Relaxed structures: I41/a BaWO4(001) on Pnnm In4Se3(010)

3 cells of BaWO4(001) on 2 of In4Se3(010), with [110] along [001]; the film is strained by +4.0% and +3.0% in the plane and −3.6% along its normal. The learned potential PET-MAD placed the film on the substrate, for up to three pairs of terminations. DFT then relaxed up to 6 Å on each side of the interface, with the rest of the substrate held and the rest of the film rigid, and the same atoms of each slab alone.

The interface (18 Ba, 48 In, 72 O, 36 Se and 18 W atoms), relaxed in r2SCAN+rVV10:
192
Lattice="-8.1703 0 0 -4.0851 -12.3722 0 0 0 57.6" pbc="T T F"
Se -8.173 -4.223 6.639
Se -4.088 -4.223 6.639
In -8.172 -1.355 7.006
In -4.087 -1.355 7.006
In -6.132 -4.483 8.268
In -2.047 -4.483 8.268
Se -6.128 -1.929 9.312
Se -2.043 -1.929 9.312
In -6.12 -5.865 10.68
In -2.035 -5.865 10.68
In -8.171 -1.938 11.141
In -4.086 -1.938 11.141
Se -10.204 -10.628 11.164
Se -6.119 -10.628 11.164
Se -8.165 -4.492 11.927
Se -4.08 -4.492 11.927
In -10.215 -8.221 12.213
In -6.13 -8.221 12.213
In -8.159 -11.85 12.461
In -4.074 -11.85 12.461
Se -8.17 -8.053 13.967
Se -4.085 -8.053 13.967
In -6.128 -4.882 14.324
In -2.043 -4.882 14.324
Se -6.128 -1.928 14.332
Se -2.043 -1.928 14.332
In -8.17 -10.593 14.929
In -4.085 -10.593 14.929
In -8.17 -1.779 16.002
In -4.085 -1.779 16.002
Se -10.213 -10.444 16.6
Se -6.128 -10.444 16.6
In -10.213 -7.49 16.608
In -6.128 -7.49 16.608
Se -8.17 -4.319 16.965
Se -4.085 -4.319 16.965
In -8.17 -0.316 18.356
In -4.085 -0.316 18.356
In -6.128 -4.196 18.722
In -2.043 -4.196 18.722
Se -8.17 -7.907 18.995
Se -4.085 -7.907 18.995
Se -6.128 -1.721 19.659
Se -2.043 -1.721 19.659
In -8.17 -10.382 19.932
In -4.085 -10.382 19.932
In -10.213 -6.502 20.298
In -6.128 -6.502 20.298
Se -10.213 -10.506 21.689
Se -6.128 -10.506 21.689
In -8.17 -1.304 22.046
In -4.085 -1.304 22.046
Se -8.17 -4.258 22.054
Se -4.085 -4.258 22.054
In -10.213 -7.965 22.651
In -6.128 -7.965 22.651
In -6.128 -4.407 23.725
In -2.043 -4.407 23.725
In -8.17 -11.068 24.33
In -4.085 -11.068 24.33
Se -8.17 -8.114 24.322
Se -4.085 -8.114 24.322
Se -6.128 -1.867 24.687
Se -2.043 -1.867 24.687
In -6.132 -5.65 26.204
In -2.043 -5.624 26.214
In -8.169 -2.03 26.432
In -4.087 -2.037 26.43
Se -6.124 -10.654 26.677
Se -10.213 -10.646 26.778
In -10.211 -8.082 27.53
In -6.135 -8.122 27.5
Se -8.166 -4.409 27.521
Se -4.093 -4.413 27.521
In -8.137 -12.04 27.948
In -4.113 -12.038 27.965
Se -8.161 -8.086 29.333
Se -4.105 -8.135 29.305
In -8.114 -10.632 30.332
In -4.121 -10.661 30.381
In -6.088 -7.221 31.346
Se -10.177 -10.562 31.94
In -10.247 -7.649 31.913
Se -6.138 -10.191 31.986
O -8.852 -8.071 34.004
O -7.557 -4.729 33.961
O -4.681 -4.253 33.964
O -3.398 -0.657 33.973
O -0.527 -0.187 34.014
O -3.462 -8.499 34.061
Ba -6.067 -0.302 34.814
Ba -2.032 -4.395 34.896
Ba -6.125 -8.592 34.951
W -6.123 -4.469 34.962
W -1.989 -0.356 34.988
W -10.197 -8.455 35.108
O -6.395 -11.193 35.907
O -9.857 -10.049 35.879
O -5.828 -5.973 35.932
O -6.422 -2.93 35.869
O -1.727 -1.861 35.963
O -10.439 -6.998 36.126
O -11.826 -12.082 36.921
O -4.399 -9.161 36.902
O -7.803 -7.977 36.925
O -8.53 -5.019 36.93
O -3.694 -3.844 36.923
O -4.459 -0.912 36.92
Ba -8.145 -10.651 37.924
W -4.062 -10.629 37.887
W -8.161 -6.493 37.885
Ba -8.127 -2.373 37.918
W -4.066 -2.374 37.885
Ba -4.108 -6.471 37.964
O -5.475 -10.999 38.913
O -10.828 -10.239 38.905
O -9.56 -6.875 38.913
O -6.743 -6.115 38.905
O -5.475 -2.751 38.913
O -2.658 -1.991 38.905
O -8.787 -12.301 39.949
O -7.52 -8.94 39.945
O -4.702 -8.177 39.949
O -3.435 -4.816 39.945
O -8.787 -4.053 39.949
O -7.52 -0.692 39.945
Ba -10.196 -8.56 40.935
Ba -6.11 -4.436 40.935
Ba -2.025 -0.311 40.935
W -6.112 -8.56 40.969
W -2.027 -4.436 40.969
W -6.112 -0.312 40.969
O -10.592 -11.229 41.944
O -5.724 -10.014 41.948
O -6.507 -7.105 41.944
O -9.809 -5.89 41.948
O -2.421 -2.981 41.944
O -5.724 -1.765 41.948
O -7.766 -12.077 42.964
O -8.547 -9.168 42.966
O -3.681 -7.953 42.964
O -4.462 -5.044 42.966
O -7.766 -3.829 42.964
O -0.376 -0.92 42.966
W -8.153 -10.622 43.943
W -4.068 -6.498 43.943
W -8.153 -2.374 43.943
Ba -4.068 -10.622 43.977
Ba -8.153 -6.498 43.977
Ba -4.068 -2.374 43.977
O -9.56 -10.999 44.969
O -6.743 -10.239 44.962
O -5.475 -6.875 44.969
O -2.658 -6.115 44.962
O -1.39 -2.751 44.969
O -6.743 -1.991 44.962
O -4.702 -12.301 46.005
O -3.435 -8.94 46.002
O -8.787 -8.177 46.005
O -7.52 -4.816 46.002
O -4.702 -4.053 46.005
O -3.435 -0.692 46.002
W -10.197 -8.561 47.024
Ba -6.111 -8.561 46.994
W -6.112 -4.437 47.024
Ba -2.026 -4.437 46.994
Ba -6.111 -0.313 46.994
W -2.027 -0.313 47.024
O -6.507 -11.222 47.982
O -9.812 -10.027 47.983
O -2.422 -7.098 47.982
O -5.726 -5.903 47.983
O -6.507 -2.974 47.982
O -1.641 -1.779 47.983
O -11.937 -12.154 49.033
O -4.386 -9.098 49.041
O -7.852 -8.03 49.033
O -8.471 -4.974 49.041
O -3.766 -3.906 49.033
O -4.386 -0.85 49.041
Ba -8.162 -10.626 50.028
W -4.075 -10.628 49.965
W -8.16 -6.504 49.965
Ba -4.076 -6.502 50.028
Ba -8.162 -2.378 50.028
W -4.075 -2.38 49.965
O -5.517 -10.869 50.958
O -10.801 -10.386 50.955
O -9.602 -6.745 50.958
O -6.716 -6.262 50.955
O -5.517 -2.621 50.958
O -2.631 -2.138 50.955

The strained slab of I41/a BaWO4(001) alone (18 Ba, 72 O and 18 W atoms), relaxed in r2SCAN+rVV10:
108
Lattice="-8.1703 0 0 -4.0851 -12.3722 0 0 0 30.24" pbc="T T F"
O -3.452 -8.82 6.667
O -8.765 -8.352 6.667
O -7.537 -4.697 6.667
O -4.679 -4.229 6.667
O -3.452 -0.571 6.666
O -0.594 -0.103 6.667
Ba -6.109 -8.585 7.571
Ba -2.024 -4.462 7.571
Ba -6.109 -0.336 7.571
W -10.194 -8.586 7.677
W -6.109 -4.462 7.677
W -2.023 -0.337 7.677
O -6.409 -11.174 8.595
O -9.894 -10.12 8.598
O -10.494 -7.05 8.595
O -5.809 -5.996 8.598
O -6.409 -2.926 8.595
O -1.724 -1.871 8.597
O -11.859 -12.117 9.59
O -4.443 -9.176 9.589
O -7.774 -7.993 9.59
O -8.529 -5.052 9.589
O -3.688 -3.869 9.59
O -4.444 -0.928 9.589
W -4.063 -10.645 10.55
W -8.148 -6.521 10.55
W -4.063 -2.397 10.55
Ba -8.149 -10.646 10.589
Ba -4.064 -6.522 10.589
Ba -8.149 -2.398 10.589
O -5.47 -11.023 11.576
O -10.823 -10.264 11.569
O -9.555 -6.899 11.576
O -6.738 -6.14 11.569
O -5.47 -2.775 11.576
O -2.653 -2.015 11.569
O -8.782 -12.326 12.612
O -7.515 -8.964 12.609
O -4.697 -8.202 12.612
O -3.43 -4.84 12.609
O -8.782 -4.077 12.612
O -7.515 -0.716 12.609
Ba -10.191 -8.584 13.599
W -6.107 -8.584 13.632
Ba -6.105 -4.46 13.599
W -2.022 -4.46 13.632
W -6.107 -0.336 13.632
Ba -2.02 -0.336 13.599
O -10.587 -11.253 14.608
O -5.719 -10.038 14.611
O -6.502 -7.129 14.608
O -9.804 -5.914 14.611
O -2.416 -3.005 14.608
O -5.719 -1.79 14.611
O -7.761 -12.101 15.627
O -8.541 -9.192 15.63
O -3.676 -7.977 15.627
O -4.456 -5.068 15.63
O -7.761 -3.853 15.627
O -0.371 -0.944 15.63
W -8.148 -10.646 16.606
Ba -4.063 -10.647 16.64
Ba -8.148 -6.523 16.64
W -4.063 -6.522 16.606
W -8.148 -2.398 16.606
Ba -4.063 -2.398 16.64
O -9.555 -11.023 17.633
O -6.738 -10.264 17.625
O -5.47 -6.899 17.633
O -2.653 -6.14 17.625
O -1.385 -2.775 17.633
O -6.738 -2.015 17.625
O -4.697 -12.326 18.669
O -3.43 -8.964 18.665
O -8.782 -8.202 18.669
O -7.515 -4.84 18.665
O -4.697 -4.077 18.669
O -3.43 -0.716 18.665
W -10.192 -8.585 19.687
Ba -6.106 -8.585 19.658
W -6.107 -4.462 19.687
Ba -2.021 -4.462 19.658
Ba -6.106 -0.337 19.658
W -2.022 -0.337 19.687
O -6.502 -11.246 20.646
O -9.807 -10.051 20.646
O -2.417 -7.122 20.646
O -5.721 -5.927 20.646
O -6.502 -2.998 20.646
O -1.636 -1.803 20.646
O -11.932 -12.178 21.696
O -4.381 -9.123 21.704
O -7.846 -8.054 21.696
O -8.466 -4.999 21.704
O -3.761 -3.93 21.696
O -4.381 -0.875 21.704
W -4.07 -10.653 22.629
W -8.155 -6.529 22.629
W -4.07 -2.405 22.629
Ba -8.156 -10.65 22.691
Ba -4.071 -6.526 22.691
Ba -8.156 -2.402 22.691
O -5.512 -10.893 23.621
O -10.796 -10.411 23.618
O -9.597 -6.769 23.621
O -6.711 -6.287 23.618
O -5.512 -2.645 23.621
O -2.626 -2.162 23.618
